Relaxed structures: Lu on InGaAs2(110)

The contact is strained to fit the semiconductor's face, in one or more orientations, and the learned potential PET-MAD chose the terminations. DFT then relaxed each cell, with the semiconductor's middle held.

A periodic cell with two interfaces (As44Ga19In19Lu41), relaxed in r2SCAN:
123
Lattice="4.1541 5.9201 0 -8.3083 5.9201 0 1.6582 -3.2776 42.1396" pbc="T T T"
Ga 0 0 1.038
Ga -4.154 5.92 1.038
Ga 0 5.92 1.038
As -6.231 7.283 1.038
As -2.077 7.283 1.038
As 2.077 7.283 1.038
In -2.077 2.96 3.116
In 2.077 2.96 3.116
As -4.154 4.557 3.116
As 0 4.557 3.116
In -2.077 8.88 3.116
As -4.154 10.477 3.116
Ga 0 0 5.193
As -2.077 1.363 5.193
Ga -4.154 5.92 5.193
Ga 0 5.92 5.193
As -6.231 7.283 5.193
As -2.077 7.283 5.193
In -1.974 8.934 7.186
As -4.128 10.45 7.188
In -2.129 3.046 7.257
In 2.047 2.984 7.271
As -0.029 4.617 7.257
As -4.143 4.708 7.278
Ga -7.474 5.269 9.437
As -6.138 7.336 9.439
Ga -0.657 5.411 9.587
As -1.576 7.78 9.645
As -2.068 3.36 10.04
Lu -4.658 4.644 10.047
As 2.68 5.042 10.458
Lu -3.985 8.719 10.653
Lu 0.634 3.226 11.019
Lu 1.065 7.065 11.148
Ga -5.77 7.133 12.204
In -3.179 6.175 12.516
In -1.251 8.576 12.49
Ga -6.653 4.88 12.817
In 2.941 4.347 13.143
As -2.079 0.909 13.823
As 0.182 3.816 13.775
Lu -2.599 3.533 14.071
Lu 0.551 1.182 14.324
Lu -0.561 6.367 14.32
Lu -3.381 8.627 15.125
Lu -5.279 5.429 15.436
As -4.701 2.797 15.91
As -2.672 5.807 16.003
As 2.496 2.105 16.299
As 0.403 -0.789 16.388
Lu -2.026 0.817 16.714
Lu 0.143 3.832 16.678
Lu -3.007 3.812 17.939
Lu -1.032 6.861 17.898
Lu 1.011 1.009 18.401
Lu -6.211 3.89 18.45
Lu 3.174 3.867 18.417
Lu -4.101 6.799 18.49
Lu 0.911 5.365 19.566
Lu -1.166 2.401 19.988
Lu -4.267 2.401 20.661
Lu -2.174 5.224 21.124
Lu 1.741 2.83 21.282
Lu -5.471 5.501 21.294
Lu -0.324 -0.301 21.523
Lu -3.276 8.372 21.53
Lu 0.669 5.883 22.601
Lu -0.932 2.895 23.512
Lu -4.261 3.378 23.627
Lu 2.31 1.459 23.91
Lu 1.076 -1.706 24.584
Lu -1.94 6.246 24.647
Lu 1.796 4.323 25.125
Ga -4.64 5.565 25.318
In -2.972 1.266 25.394
As -1.532 8.452 26.439
As -0.491 4.418 26.578
Lu -0.185 1.551 26.767
As 3.799 4.629 26.908
Lu -3.124 3.775 27.035
Lu -4.272 7.733 27.055
Lu -6.364 4.709 28.45
Ga -2.477 1.449 28.579
Lu -1.07 6.563 28.596
As 1.761 1.677 28.689
Lu 1.798 4.501 28.847
As -3.704 5.669 28.932
As -0.48 4.331 30.444
Lu -0.233 1.52 30.522
Lu -3.107 3.493 30.55
As -0.021 -1.502 30.561
Lu 3.667 1.669 30.746
Ga -6.007 2.899 30.831
As -2.452 1.449 32.644
In -4.82 5.115 32.622
In -0.36 5.672 32.679
As -2.568 7.222 32.716
As 1.684 1.278 32.765
In -0.444 -0.381 32.957
Ga -2.448 2.623 34.845
As -0.408 4.059 34.811
Ga 1.618 2.613 34.859
As -4.564 3.943 34.926
As 3.727 3.923 34.939
Ga -2.476 8.496 34.854
In -0.419 -0.318 36.947
As -2.496 1.28 36.947
As 1.658 1.28 36.947
In -4.573 5.602 36.947
In -0.419 5.602 36.947
As -2.496 7.2 36.947
Ga -2.496 2.642 39.024
Ga 1.658 2.642 39.024
As -4.573 4.005 39.024
As -0.419 4.005 39.024
As 3.735 4.005 39.024
Ga -2.496 8.563 39.024
In -0.419 -0.318 41.101
As -2.496 1.28 41.101
As 1.658 1.28 41.101
In -4.573 5.602 41.101
In -0.419 5.602 41.101
As -2.496 7.2 41.101
